Relaxed structures from a DFT study of these cases:
- a 2-atom Rh cluster on α-cristobalite SiO2(101) with 2.4 OSiMe3 and 2.4 OH per nm²
- a single Rh adatom on α-cristobalite SiO2(101) with 2.4 OSiMe3 and 2.4 OH per nm²
- a 3-atom Rh cluster on α-cristobalite SiO2(101) with 2.4 OSiMe3 and 2.4 OH per nm²
- a 4-atom Rh cluster on α-cristobalite SiO2(101) with 2.4 OSiMe3 and 2.4 OH per nm²
- a 5-atom Rh cluster on α-cristobalite SiO2(101) with 2.4 OSiMe3 and 2.4 OH per nm²
- a 6-atom Rh cluster on α-cristobalite SiO2(101) with 2.4 OSiMe3 and 2.4 OH per nm²

They can include metastable forms and reference structures, such as a clean host or a free molecule. Learned potentials proposed many of the starting structures, and made any amorphous part.

A slab (C12H48O64Rh2Si36, net moment 4 μB), relaxed in r2SCAN+rVV10 with the first 40 atoms held:
162
Lattice="12.8567 0 0 -2.0524 12.6918 0 0 0 30.6" pbc="T T F"
H 7.08 2.814 2
H 3.353 5.987 2
H -0.375 9.16 2
H 8.755 12.333 2
H 1.73 0.184 2.474
H 10.859 3.357 2.474
H 7.132 6.53 2.474
H 3.405 9.703 2.474
O 5.86 1.102 3.332
O 2.133 4.275 3.332
O 11.262 7.448 3.332
O 7.535 10.621 3.332
Si 6.589 2.542 3.355
Si 2.862 5.715 3.355
Si -0.866 8.888 3.355
Si 8.264 12.061 3.355
Si 2.254 0.294 3.843
O 9.266 0.518 3.774
Si 11.383 3.467 3.843
O 5.539 3.691 3.774
Si 7.656 6.64 3.843
O 1.812 6.864 3.774
Si 3.929 9.813 3.843
O 10.942 10.037 3.774
O 0 2.816 3.898
O 9.129 5.989 3.898
O 5.402 9.162 3.898
O 1.675 12.335 3.898
Si 5.232 0.017 4.345
O 2.383 1.84 4.29
Si 1.505 3.19 4.345
O 11.512 5.013 4.29
Si 10.634 6.363 4.345
O 7.785 8.186 4.29
Si 6.907 9.536 4.345
O 4.058 11.358 4.29
O 7.806 2.577 4.414
O 4.078 5.75 4.414
O 0.351 8.923 4.414
O 9.48 12.096 4.414
Si 9.106 1.718 4.845
Si 5.374 4.893 4.846
Si 1.647 8.072 4.833
O 10.407 2.676 4.868
O 6.684 5.84 4.868
O 2.959 9.014 4.866
Si 10.777 11.233 4.852
O -0.774 12.188 4.866
O 5.287 0.631 5.841
O 10.692 7.009 5.824
O 6.981 10.154 5.837
O 1.487 3.797 5.856
O 8.924 1.123 6.334
O 5.146 4.309 6.334
O 1.399 7.495 6.311
O 10.571 10.615 6.33
O 9.549 5.122 7.202
O 5.847 8.25 7.218
O 2.028 11.445 7.202
Si 4.787 0.205 7.318
O 0.401 1.93 7.322
Si 10.227 6.595 7.307
Si 6.492 9.73 7.313
Si 1.062 3.402 7.374
O 3.602 6.946 7.63
O 7.311 3.802 7.738
Si 9.558 1.175 7.82
Si 5.796 4.364 7.81
Si 2.115 7.557 7.751
O 9.112 7.63 7.842
O -0.143 10.052 7.798
Si -1.635 10.675 7.812
O 5.376 10.782 7.811
O 11.054 0.592 7.858
O 3.703 1.273 7.85
O -0.011 4.446 7.997
Si 8.814 4.102 8.206
Si 5.061 7.271 8.24
O 9.617 2.716 8.344
O 2.361 3.458 8.334
O 11.468 6.622 8.328
O 2.218 9.069 8.33
Si 1.354 10.438 8.28
O -1.512 12.201 8.316
O 6.021 0.204 8.36
Si 12.565 0.898 8.369
O 5.87 5.877 8.385
O 7.709 9.772 8.372
O 1.24 6.658 8.746
O 8.619 0.293 8.782
Si 3.586 2.54 8.849
O 4.941 3.432 8.802
O 10.296 9.807 8.814
Si 5.257 12.036 8.828
Si -0.115 5.791 8.893
Si 8.969 8.885 8.863
O 8.861 4.737 9.729
O 4.969 7.913 9.723
H 4.614 8.802 9.831
O 1.405 11.084 9.769
O -0.175 1.457 9.869
H 8.569 5.642 9.891
H 0.996 11.945 9.904
O 3.35 1.998 10.342
O 8.724 8.285 10.329
H 0.131 8.662 10.315
O 5.104 11.457 10.32
H 11.947 1.843 10.395
O -0.299 5.556 10.476
H 11.359 8.354 10.901
H 5.82 1.447 10.987
H 7.57 1.76 11.012
H 2.513 6.791 11.048
C -0.444 8.323 11.179
Rh 9.982 3.47 11.274
H 1.004 3.758 11.395
H 4.157 4.821 11.356
C 6.739 1.293 11.555
H 6.246 9.462 11.623
Si 0.112 6.626 11.706
Si 5.076 12.188 11.822
Si 3.172 2.6 11.888
H 5.391 3.687 11.903
H 5.892 7.77 11.939
Si 8.329 8.161 11.935
H 7.527 12.414 11.89
H 7.749 5.749 11.994
C 1.954 6.668 11.976
H -0.279 9.055 11.974
C 4.367 4.023 12.073
H 9.515 5.959 12.058
H 0.78 2.191 12.152
C 1.405 3.091 12.159
C 6.546 8.597 12.215
H 2.846 11.247 12.284
C 8.556 6.366 12.4
H 6.658 1.826 12.505
H 2.312 5.769 12.477
H 9.486 10.281 12.472
Rh 10.901 1.978 12.639
H 2.193 7.521 12.619
C 6.764 12.106 12.615
H 2.944 0.339 12.841
C 3.814 11.225 12.789
C 9.435 9.286 12.923
H 4.13 10.18 12.858
H 10.452 8.905 13.002
H 7.034 11.128 13.011
H 4.584 0.934 13.111
C 3.537 1.225 13.085
H 1.289 3.573 13.133
H 4.314 4.457 13.074
C -0.699 6.068 13.284
H 6.382 8.829 13.27
H 8.843 0.133 13.442
H -0.635 4.983 13.394
H 11.106 6.339 13.355
H 8.527 6.24 13.485
H 3.683 11.603 13.805
H 9.041 9.402 13.937
H 3.249 1.538 14.093
H -0.182 6.53 14.131

A slab (C12H48O64Rh2Si36), relaxed in r2SCAN+rVV10 with the first 40 atoms held:
162
Lattice="12.8567 0 0 -2.0524 12.6918 0 0 0 30.6" pbc="T T F"
H 7.08 2.814 2
H 3.353 5.987 2
H -0.375 9.16 2
H 8.755 12.333 2
H 1.73 0.184 2.474
H 10.859 3.357 2.474
H 7.132 6.53 2.474
H 3.405 9.703 2.474
O 5.86 1.102 3.332
O 2.133 4.275 3.332
O 11.262 7.448 3.332
O 7.535 10.621 3.332
Si 6.589 2.542 3.355
Si 2.862 5.715 3.355
Si -0.866 8.888 3.355
Si 8.264 12.061 3.355
Si 2.254 0.294 3.843
O 9.266 0.518 3.774
Si 11.383 3.467 3.843
O 5.539 3.691 3.774
Si 7.656 6.64 3.843
O 1.812 6.864 3.774
Si 3.929 9.813 3.843
O 10.942 10.037 3.774
O 0 2.816 3.898
O 9.129 5.989 3.898
O 5.402 9.162 3.898
O 1.675 12.335 3.898
Si 5.232 0.017 4.345
O 2.383 1.84 4.29
Si 1.505 3.19 4.345
O 11.512 5.013 4.29
Si 10.634 6.363 4.345
O 7.785 8.186 4.29
Si 6.907 9.536 4.345
O 4.058 11.358 4.29
O 7.806 2.577 4.414
O 4.078 5.75 4.414
O 0.351 8.923 4.414
O 9.48 12.096 4.414
Si 9.105 1.722 4.824
Si 5.376 4.892 4.848
Si 1.643 8.068 4.841
O 10.409 2.672 4.866
O 6.679 5.847 4.866
O 2.956 9.011 4.869
Si 10.777 11.235 4.861
O -0.771 12.186 4.865
O 5.326 0.6 5.847
O 1.562 3.787 5.844
O 10.699 7.037 5.817
O 6.893 10.152 5.857
O 8.886 1.075 6.276
O 5.183 4.298 6.336
O 1.367 7.495 6.322
O 10.572 10.673 6.365
O 9.439 5.187 7.067
Si 4.768 0.238 7.314
O 0.371 1.928 7.272
Si 1.049 3.393 7.322
Si 10.155 6.625 7.281
O 5.686 8.359 7.308
O 2.005 11.476 7.27
Si 6.419 9.801 7.366
Si 9.557 1.243 7.725
O 3.681 1.365 7.699
O 3.509 6.914 7.696
O 11.019 0.575 7.785
Si 5.798 4.393 7.829
O -0.052 4.484 7.772
Si 2.029 7.548 7.789
O 9.09 7.705 7.816
O 7.299 3.797 7.859
O -0.184 10.121 7.873
Si -1.68 10.732 7.87
O 5.384 10.898 7.971
O 9.711 2.797 8.12
Si 8.845 4.157 8.163
Si 12.496 0.948 8.342
O 5.846 5.926 8.343
Si 4.972 7.28 8.281
Si 1.327 10.458 8.338
O 5.944 0.278 8.427
O 2.272 3.454 8.378
O 11.368 6.574 8.35
O 2.152 9.062 8.359
O 7.669 9.805 8.384
O -1.585 12.252 8.424
O 8.57 0.507 8.751
Si 3.556 2.557 8.785
O 4.874 3.497 8.803
Si -0.192 5.721 8.792
O 1.112 6.676 8.791
Si 8.924 8.913 8.88
O 10.249 9.848 8.857
Si 5.245 12.219 8.902
O 9.014 4.889 9.598
O 12.476 1.613 9.816
O 4.853 7.847 9.794
O 1.415 11.067 9.84
H 4.38 8.675 9.922
H 11.887 2.358 10.036
H 1.183 11.993 9.973
O 3.367 1.863 10.218
O -0.355 5.131 10.293
H 8.307 4.589 10.41
O 8.648 8.347 10.357
O 5.205 11.931 10.497
H 10.381 0.506 10.719
H 7.22 2.141 10.692
Rh 10.422 4.419 11.122
H 8.134 11.483 11.077
H 10.956 7.575 11.208
H -0.256 8.199 11.389
C 7.908 12.492 11.434
H 2.056 6.491 11.526
Si 8.135 0.035 11.684
C 7.661 1.879 11.657
H 5.484 3.611 11.69
H 4.006 4.553 11.662
H 6.126 9.61 11.676
Si 3.487 2.131 11.847
H 8.671 2.422 11.82
Si -0.295 5.789 11.85
H 7.663 5.877 11.833
C -0.995 7.509 11.812
H 5.172 0.334 11.92
H 1.177 2.965 11.871
H 5.738 7.904 11.877
Si 8.187 8.233 11.937
C 4.482 3.687 12.127
Rh 8.135 4.133 12.135
C 6.41 8.696 12.201
C 1.504 5.968 12.313
H 1.244 1.301 12.416
H 10.995 3.592 12.436
H 10.144 9.703 12.413
H 8.439 12.636 12.38
C 4.322 0.621 12.543
H 6.93 2.034 12.455
C 1.748 2.267 12.487
H 1.993 5.013 12.495
H 9.387 6.119 12.533
C 8.341 6.457 12.557
H 1.584 12.461 12.56
H -1.227 7.861 12.819
C 11.71 4.498 12.904
C 9.261 9.373 12.961
H 4.59 3.904 13.195
H 1.592 6.564 13.226
H 8.694 10.262 13.245
H -0.409 3.779 13.275
H 6.257 8.861 13.272
C 5.578 12.025 13.333
H 4.522 11.753 13.361
H 1.71 2.601 13.527
H 4.68 0.778 13.563
H 7.946 6.441 13.577
H 6.162 11.139 13.58
H 11.17 4.901 13.762
H 9.597 8.891 13.882
H 7.809 0.075 14.117

A slab (C12H48O64Rh2Si36, net moment 4 μB), relaxed in r2SCAN+rVV10 with the first 40 atoms held:
162
Lattice="12.8567 0 0 -2.0524 12.6918 0 0 0 30.6" pbc="T T F"
H 7.08 2.814 2
H 3.353 5.987 2
H -0.375 9.16 2
H 8.755 12.333 2
H 1.73 0.184 2.474
H 10.859 3.357 2.474
H 7.132 6.53 2.474
H 3.405 9.703 2.474
O 5.86 1.102 3.332
O 2.133 4.275 3.332
O 11.262 7.448 3.332
O 7.535 10.621 3.332
Si 6.589 2.542 3.355
Si 2.862 5.715 3.355
Si -0.866 8.888 3.355
Si 8.264 12.061 3.355
Si 2.254 0.294 3.843
O 9.266 0.518 3.774
Si 11.383 3.467 3.843
O 5.539 3.691 3.774
Si 7.656 6.64 3.843
O 1.812 6.864 3.774
Si 3.929 9.813 3.843
O 10.942 10.037 3.774
O 0 2.816 3.898
O 9.129 5.989 3.898
O 5.402 9.162 3.898
O 1.675 12.335 3.898
Si 5.232 0.017 4.345
O 2.383 1.84 4.29
Si 1.505 3.19 4.345
O 11.512 5.013 4.29
Si 10.634 6.363 4.345
O 7.785 8.186 4.29
Si 6.907 9.536 4.345
O 4.058 11.358 4.29
O 7.806 2.577 4.414
O 4.078 5.75 4.414
O 0.351 8.923 4.414
O 9.48 12.096 4.414
Si 9.106 1.719 4.846
Si 5.374 4.892 4.848
Si 1.647 8.071 4.834
O 10.407 2.676 4.867
O 6.683 5.84 4.867
O 2.958 9.014 4.865
Si 10.777 11.234 4.853
O -0.773 12.187 4.864
O 5.277 0.625 5.843
O 1.498 3.807 5.849
O 10.691 7.005 5.824
O 6.98 10.144 5.842
O 8.916 1.13 6.335
O 5.155 4.312 6.339
O 1.395 7.501 6.313
O 10.565 10.631 6.336
O 9.498 5.125 7.185
O 5.803 8.258 7.219
O 2.013 11.447 7.221
Si 4.77 0.209 7.318
O 0.399 1.912 7.259
Si 10.196 6.589 7.295
Si 6.471 9.728 7.314
Si 1.042 3.393 7.352
O 3.569 6.947 7.674
Si 9.544 1.189 7.823
O 3.686 1.281 7.841
O 7.288 3.8 7.801
Si 5.776 4.371 7.828
Si 2.08 7.555 7.767
O 9.088 7.639 7.814
O -0.171 10.075 7.827
Si -1.664 10.691 7.827
O 5.363 10.796 7.797
O 11.035 0.596 7.867
O -0.045 4.437 7.947
Si 8.8 4.116 8.229
Si 12.55 0.931 8.346
O 9.607 2.729 8.347
O 2.318 3.448 8.341
O 11.419 6.597 8.337
Si 5.036 7.278 8.257
Si 1.331 10.445 8.302
O 6.003 0.215 8.362
O 5.848 5.888 8.394
O 2.177 9.065 8.355
O 7.672 9.755 8.394
O -1.558 12.211 8.355
O 1.19 6.648 8.741
O 8.6 0.306 8.782
Si 3.553 2.541 8.848
O 4.896 3.448 8.808
O 10.261 9.811 8.816
Si 5.241 12.046 8.815
Si -0.154 5.761 8.871
Si 8.947 8.874 8.856
O 8.911 4.755 9.743
O 4.97 7.932 9.737
O -0.182 1.669 9.762
H 4.615 8.82 9.842
O 1.396 11.094 9.789
H 8.685 5.679 9.906
H 1.027 11.975 9.916
O 3.318 1.977 10.334
O 8.727 8.244 10.316
H 0.148 8.583 10.331
O 5.081 11.463 10.308
O -0.339 5.49 10.448
H 11.985 1.639 10.478
H 11.355 8.314 10.879
H 5.761 1.415 11.002
H 7.498 1.802 11.006
H 2.47 6.698 11.069
Rh 10.002 3.308 11.218
C -0.455 8.253 11.179
H 0.945 3.67 11.393
H 4.106 4.774 11.416
C 6.694 1.294 11.555
H 6.31 9.532 11.606
H 7.502 12.561 11.638
Si 0.065 6.54 11.695
Si 5.1 12.205 11.797
Si 3.124 2.543 11.891
H 5.343 3.635 11.935
Si 8.336 8.15 11.926
H 7.687 5.761 12.001
C 1.902 6.57 11.992
H 5.881 7.865 11.956
H -0.288 8.975 11.983
C 4.318 3.961 12.115
H 9.453 5.912 12.104
H 0.728 2.14 12.214
C 1.359 3.034 12.175
C 6.575 8.665 12.213
Rh 10.712 1.519 12.397
C 8.504 6.358 12.417
H 9.575 10.235 12.426
H 2.944 11.198 12.418
H 6.603 1.809 12.514
H 2.254 5.669 12.491
C 6.848 12.216 12.47
H 2.136 7.42 12.642
H 2.883 0.261 12.785
H 7.239 11.268 12.835
C 9.48 9.252 12.899
H 4.294 10.191 12.947
C 3.942 11.221 12.864
H 10.482 8.837 12.994
H 4.53 0.832 13.059
C 3.486 1.134 13.05
H 1.255 3.55 13.134
H 4.264 4.373 13.126
H 11.908 4.862 13.194
C -0.791 5.944 13.239
H 8.934 0.258 13.293
H 6.433 8.925 13.265
H 11.096 6.412 13.401
H 8.448 6.255 13.504
H 9.084 9.404 13.907
H 3.858 11.633 13.872
H 3.209 1.419 14.069
H -0.173 6.161 14.114

A slab (C12H48O64Rh2Si36, net moment 4 μB), relaxed in r2SCAN+rVV10 with the first 40 atoms held:
162
Lattice="12.8567 0 0 -2.0524 12.6918 0 0 0 30.6" pbc="T T F"
H 7.08 2.814 2
H 3.353 5.987 2
H -0.375 9.16 2
H 8.755 12.333 2
H 1.73 0.184 2.474
H 10.859 3.357 2.474
H 7.132 6.53 2.474
H 3.405 9.703 2.474
O 5.86 1.102 3.332
O 2.133 4.275 3.332
O 11.262 7.448 3.332
O 7.535 10.621 3.332
Si 6.589 2.542 3.355
Si 2.862 5.715 3.355
Si -0.866 8.888 3.355
Si 8.264 12.061 3.355
Si 2.254 0.294 3.843
O 9.266 0.518 3.774
Si 11.383 3.467 3.843
O 5.539 3.691 3.774
Si 7.656 6.64 3.843
O 1.812 6.864 3.774
Si 3.929 9.813 3.843
O 10.942 10.037 3.774
O 0 2.816 3.898
O 9.129 5.989 3.898
O 5.402 9.162 3.898
O 1.675 12.335 3.898
Si 5.232 0.017 4.345
O 2.383 1.84 4.29
Si 1.505 3.19 4.345
O 11.512 5.013 4.29
Si 10.634 6.363 4.345
O 7.785 8.186 4.29
Si 6.907 9.536 4.345
O 4.058 11.358 4.29
O 7.806 2.577 4.414
O 4.078 5.75 4.414
O 0.351 8.923 4.414
O 9.48 12.096 4.414
Si 9.103 1.723 4.834
Si 5.377 4.892 4.847
Si 1.649 8.067 4.839
O 10.412 2.669 4.867
O 6.681 5.845 4.865
O 2.956 9.016 4.865
Si 10.78 11.233 4.853
O -0.778 12.197 4.867
O 5.253 0.623 5.843
O 1.532 3.815 5.843
O 10.674 7.003 5.828
O 6.935 10.161 5.841
O 8.879 1.13 6.312
O 5.183 4.297 6.333
O 1.427 7.463 6.313
O 10.616 10.627 6.344
O 9.617 5.077 7.228
O 5.851 8.247 7.246
Si 4.828 0.206 7.348
O 0.499 1.917 7.299
Si 10.251 6.563 7.322
Si 6.494 9.727 7.335
O 2.116 11.424 7.302
Si 1.142 3.405 7.354
O 11.095 0.608 7.652
O 7.382 3.773 7.724
O 3.637 6.897 7.654
Si 9.586 1.179 7.755
Si 5.873 4.341 7.794
Si 2.15 7.516 7.754
Si -1.608 10.647 7.835
O 3.74 1.258 7.908
O 9.137 7.576 7.903
O -0.1 10.085 7.863
O 5.391 10.746 7.93
O 0.024 4.396 7.97
Si 12.562 0.885 8.235
O 6.129 0.273 8.302
O 9.689 2.684 8.339
O 2.422 3.462 8.327
Si 8.874 4.079 8.265
O 11.537 6.613 8.291
Si 5.099 7.23 8.257
O 2.257 9.024 8.316
O 7.759 9.765 8.332
O 5.944 5.857 8.365
Si 1.413 10.411 8.36
O -1.554 12.184 8.376
O 8.739 0.245 8.741
O 5.01 3.421 8.789
O 1.282 6.61 8.76
O 10.329 9.758 8.81
Si 5.314 12.082 8.846
Si 3.65 2.55 8.873
Si -0.08 5.748 8.861
Si 8.982 8.863 8.879
O 12.529 1.403 9.801
O 8.905 4.683 9.767
O 5.03 7.834 9.761
O 1.52 11.007 9.849
H 4.621 8.695 9.89
H 12.231 2.287 10.042
H 8.41 5.486 9.953
O 3.395 2.107 10.392
O -0.293 5.387 10.413
O 8.698 8.355 10.367
H -0.116 8.473 10.385
H 0.753 11.313 10.376
O 5.136 11.706 10.395
H 7.703 2.13 10.594
H 11.068 8.123 10.826
H 6 1.785 10.913
H 3.875 5.118 11.03
C -0.761 8.094 11.183
Rh -1.348 12.525 11.165
H 9.868 0.288 11.31
C 7.007 1.715 11.329
H 6.362 9.894 11.339
H 0.949 3.683 11.445
H 6.869 6.066 11.395
H 2.207 6.95 11.496
H 5.283 4.191 11.55
Si -0.193 6.416 11.733
Si 5.415 12.649 11.749
C 4.245 4.43 11.794
Si 3.261 2.848 11.879
Si 8.067 8.163 11.889
H -0.686 8.816 12.008
H 8.472 5.677 12.064
C 7.631 6.368 12.122
H 5.637 8.498 12.129
C 6.509 9.153 12.124
H 7.057 2.359 12.211
C 1.449 3.094 12.216
C 7.233 12.638 12.17
H 0.974 2.104 12.275
C 1.561 6.624 12.316
H 7.618 11.661 12.463
H 4.241 4.963 12.748
H 10.564 5.554 12.712
H 3.308 11.887 12.748
H 1.992 5.726 12.752
Rh -0.591 11.217 12.778
H 9.692 9.732 12.892
H 9.483 0.639 12.993
C 11.599 5.646 13.048
H 3.463 0.749 13.134
H 7.176 6.244 13.109
H 1.582 7.41 13.077
C 9.336 8.723 13.13
H 6.544 9.68 13.079
C 4.348 11.915 13.081
H 5.005 1.626 13.174
C 3.924 1.739 13.209
H 1.289 3.581 13.18
H 10.203 8.065 13.171
H 11.959 4.642 13.282
H 4.654 10.89 13.296
H 11.606 6.229 13.972
H 4.391 12.486 14.011
H 8.887 8.751 14.126
H 3.658 2.152 14.186

A slab (C12H48O64Rh2Si36), relaxed in r2SCAN+rVV10 with the first 40 atoms held:
162
Lattice="12.8567 0 0 -2.0524 12.6918 0 0 0 30.6" pbc="T T F"
H 7.08 2.814 2
H 3.353 5.987 2
H -0.375 9.16 2
H 8.755 12.333 2
H 1.73 0.184 2.474
H 10.859 3.357 2.474
H 7.132 6.53 2.474
H 3.405 9.703 2.474
O 5.86 1.102 3.332
O 2.133 4.275 3.332
O 11.262 7.448 3.332
O 7.535 10.621 3.332
Si 6.589 2.542 3.355
Si 2.862 5.715 3.355
Si -0.866 8.888 3.355
Si 8.264 12.061 3.355
Si 2.254 0.294 3.843
O 9.266 0.518 3.774
Si 11.383 3.467 3.843
O 5.539 3.691 3.774
Si 7.656 6.64 3.843
O 1.812 6.864 3.774
Si 3.929 9.813 3.843
O 10.942 10.037 3.774
O 0 2.816 3.898
O 9.129 5.989 3.898
O 5.402 9.162 3.898
O 1.675 12.335 3.898
Si 5.232 0.017 4.345
O 2.383 1.84 4.29
Si 1.505 3.19 4.345
O 11.512 5.013 4.29
Si 10.634 6.363 4.345
O 7.785 8.186 4.29
Si 6.907 9.536 4.345
O 4.058 11.358 4.29
O 7.806 2.577 4.414
O 4.078 5.75 4.414
O 0.351 8.923 4.414
O 9.48 12.096 4.414
Si 9.104 1.725 4.834
Si 1.65 8.069 4.833
Si 10.779 11.238 4.846
O 10.413 2.67 4.865
Si 5.375 4.89 4.854
O 6.681 5.844 4.865
O 2.956 9.018 4.867
O -0.773 12.191 4.865
O 5.274 0.613 5.848
O 1.546 3.796 5.849
O 10.674 6.977 5.844
O 6.921 10.159 5.845
O 8.875 1.145 6.317
O 5.184 4.298 6.344
O 1.432 7.458 6.304
O 10.584 10.634 6.326
O 9.612 5.022 7.22
O 0.551 1.831 7.269
Si 1.148 3.328 7.343
Si 10.249 6.505 7.329
O 5.91 8.219 7.272
Si 6.542 9.702 7.349
O 2.206 11.392 7.328
Si 4.873 0.193 7.357
O 11.114 0.613 7.608
O 3.658 6.918 7.645
Si 9.613 1.17 7.747
Si 2.153 7.485 7.742
O -0.072 10.103 7.717
O 7.362 3.753 7.752
Si 5.855 4.329 7.818
Si -1.589 10.646 7.791
O 3.783 1.237 7.917
O 0.001 4.308 7.938
O 9.131 7.494 7.941
O 5.43 10.684 8.005
O 6.176 0.248 8.313
Si 12.573 0.862 8.263
O 2.411 3.415 8.339
Si 8.856 4.061 8.286
O 11.532 6.53 8.315
Si 5.116 7.228 8.278
O 7.848 9.757 8.293
Si 1.404 10.391 8.312
O 9.656 2.658 8.388
O 5.928 5.84 8.398
O 2.208 8.98 8.353
O -1.58 12.142 8.404
O 8.785 0.193 8.718
O 1.293 6.525 8.705
O 10.438 9.648 8.736
O 4.988 3.416 8.82
Si -0.065 5.658 8.825
Si 3.643 2.519 8.894
Si 9.052 8.832 8.859
Si 5.354 12.054 8.862
O 12.456 1.491 9.756
H 12.128 2.392 9.841
O 8.884 4.713 9.772
O 5.019 7.848 9.775
O 1.381 11.045 9.788
H 8.501 5.589 9.888
H 4.668 8.737 9.873
O 3.386 2.062 10.397
H 7.703 2.182 10.383
O -0.205 5.296 10.393
O 8.794 8.399 10.379
H 0.619 10.896 10.37
O 5.195 11.749 10.443
H 0.848 8.396 10.661
H 7.922 12.407 10.746
H -0.896 8.056 10.789
H 6.108 1.842 11.044
H 2.794 6.539 11.086
H -0.946 10.85 11.201
C 7.177 1.802 11.261
C 0.08 7.984 11.315
H 2.514 4.878 11.596
Si 7.735 0.078 11.67
C 9.623 0.059 11.735
Si 0.413 6.161 11.673
H 6.309 9.579 11.745
C 2.251 5.917 11.8
H 10.032 1.057 11.91
H 0.959 3.155 11.877
Si 8.762 9.173 11.881
H 2.236 12.383 11.937
H 0.667 1.425 11.964
Si 3.087 1.857 12.006
Rh -1.556 9.662 11.991
Rh 9.396 11.334 11.969
H 7.383 2.494 12.081
H 0.519 12.139 12.237
C 1.295 2.23 12.35
H 6.646 7.934 12.275
H 0.122 8.56 12.275
H 4.473 3.898 12.41
C 6.96 8.976 12.382
C 3.424 0.089 12.471
H 7.817 12.054 12.609
H 9.53 6.987 12.747
H 2.616 6.158 12.802
C 4.22 2.995 12.968
H 11.308 5.527 13.036
C 9.7 8.016 13.07
H 5.155 2.492 13.221
C -0.471 5.572 13.195
H 10.798 8.099 13.234
C 5.007 12.147 13.279
H 3.92 12.198 13.32
H 1.127 2.314 13.427
H 6.81 9.285 13.419
C 10.698 10.948 13.352
H 3.608 0.007 13.546
H -0.132 4.571 13.466
H 5.306 11.112 13.451
H -1.551 11.848 13.528
H 3.749 3.304 13.905
H -0.28 6.231 14.046
H 7.456 0.059 14.1
H 9.276 8.158 14.067
H 10.389 10.471 14.29

A slab (C12H48O64Rh2Si36), relaxed in PBEsol with the first 40 atoms held:
162
Lattice="12.8567 0 0 -2.0524 12.6918 0 0 0 30.6" pbc="T T F"
H 7.08 2.814 2
H 3.353 5.987 2
H -0.375 9.16 2
H 8.755 12.333 2
H 1.73 0.184 2.474
H 10.859 3.357 2.474
H 7.132 6.53 2.474
H 3.405 9.703 2.474
O 5.86 1.102 3.332
O 2.133 4.275 3.332
O 11.262 7.448 3.332
O 7.535 10.621 3.332
Si 6.589 2.542 3.355
Si 2.862 5.715 3.355
Si -0.866 8.888 3.355
Si 8.264 12.061 3.355
Si 2.254 0.294 3.843
O 9.266 0.518 3.774
Si 11.383 3.467 3.843
O 5.539 3.691 3.774
Si 7.656 6.64 3.843
O 1.812 6.864 3.774
Si 3.929 9.813 3.843
O 10.942 10.037 3.774
O 0 2.816 3.898
O 9.129 5.989 3.898
O 5.402 9.162 3.898
O 1.675 12.335 3.898
Si 5.232 0.017 4.345
O 2.383 1.84 4.29
Si 1.505 3.19 4.345
O 11.512 5.013 4.29
Si 10.634 6.363 4.345
O 7.785 8.186 4.29
Si 6.907 9.536 4.345
O 4.058 11.358 4.29
O 7.806 2.577 4.414
O 4.078 5.75 4.414
O 0.351 8.923 4.414
O 9.48 12.096 4.414
Si 9.106 1.72 4.836
O 10.416 2.671 4.883
Si 5.38 4.89 4.864
O 6.685 5.851 4.881
Si 1.644 8.067 4.852
O 2.963 9.011 4.886
Si 10.78 11.234 4.872
O -0.766 12.188 4.881
O 10.701 7.038 5.825
O 5.327 0.6 5.858
O 1.568 3.778 5.858
O 6.895 10.136 5.876
O 8.865 1.074 6.294
O 1.349 7.505 6.342
O 5.208 4.299 6.367
O 10.577 10.671 6.383
O 9.477 5.155 7.087
Si 4.812 0.22 7.344
O 0.423 1.895 7.313
Si 10.181 6.604 7.298
O 2.072 11.441 7.302
Si 1.086 3.371 7.351
O 5.717 8.336 7.36
Si 6.451 9.781 7.404
O 11.051 0.546 7.725
Si 9.587 1.225 7.73
O 3.52 6.899 7.659
O 3.705 1.322 7.769
O -0.032 4.447 7.822
Si 2.039 7.534 7.804
O 7.337 3.805 7.918
Si 5.824 4.385 7.871
O 9.098 7.663 7.857
O -0.153 10.117 7.868
Si -1.66 10.717 7.891
O 5.419 10.876 8.035
O 9.758 2.774 8.152
Si 8.896 4.145 8.218
Si 4.958 7.266 8.318
O 6.009 0.286 8.442
Si 12.498 0.927 8.367
O 2.321 3.448 8.401
O 5.842 5.914 8.419
O 11.41 6.576 8.359
O 2.173 9.038 8.421
O 7.715 9.791 8.418
Si 1.353 10.446 8.373
O -1.577 12.229 8.486
O 8.645 0.478 8.803
Si 3.588 2.532 8.845
Si -0.169 5.703 8.828
O 1.153 6.644 8.83
O 4.919 3.464 8.853
Si 8.96 8.88 8.923
O 10.299 9.802 8.887
Si 5.296 12.214 8.956
O 9.104 4.862 9.66
O 4.753 7.837 9.83
O 12.4 1.577 9.852
H 4.183 8.622 9.901
O 1.415 11.057 9.882
H 11.839 2.37 10.04
H 1.19 11.998 9.992
O 3.372 1.86 10.292
O -0.36 5.136 10.345
O 8.699 8.325 10.415
H 8.382 4.501 10.532
O 5.223 11.965 10.565
H 10.465 0.409 10.843
H 7.229 2.146 10.84
Rh 10.491 4.418 11.167
H 8.124 11.389 11.229
H 11.02 7.603 11.359
H 2.117 6.435 11.547
H -0.173 8.21 11.587
C 7.936 12.422 11.564
Si 8.167 0.035 11.776
C 7.727 1.895 11.791
H 5.745 7.88 11.778
H 6.199 9.594 11.767
Si 3.447 2.003 11.949
H 8.785 2.42 11.909
H 5.479 3.453 11.899
Si -0.249 5.77 11.927
H 7.573 5.79 11.897
H 5.13 0.175 12.045
H 1.145 2.9 11.977
C -0.926 7.5 11.968
Si 8.207 8.139 11.989
H 4.013 4.431 12.072
Rh 8.212 4.076 12.195
C 6.43 8.617 12.22
C 1.569 5.899 12.339
H 1.165 1.193 12.433
C 4.489 3.49 12.39
H 11.018 3.529 12.435
H 9.387 5.956 12.448
H 1.456 12.26 12.429
H 2.036 4.915 12.482
H 8.45 12.557 12.531
C 4.196 0.417 12.574
H 7.028 2.02 12.638
C 1.696 2.149 12.562
C 8.335 6.342 12.571
H 10.214 9.504 12.607
C 11.744 4.455 12.937
H -1.167 7.794 13.002
C 9.262 9.233 13.085
H -0.376 3.707 13.286
H 1.692 6.468 13.276
H 6.23 8.684 13.304
H 8.718 10.164 13.31
C 5.56 12.015 13.407
H 4.646 3.546 13.48
H 5.839 10.955 13.498
H 1.658 2.428 13.628
H 8.022 6.35 13.629
H 4.473 12.096 13.554
H 4.412 0.486 13.653
H 11.198 4.833 13.815
H 9.491 8.738 14.042
H 6.058 12.568 14.222
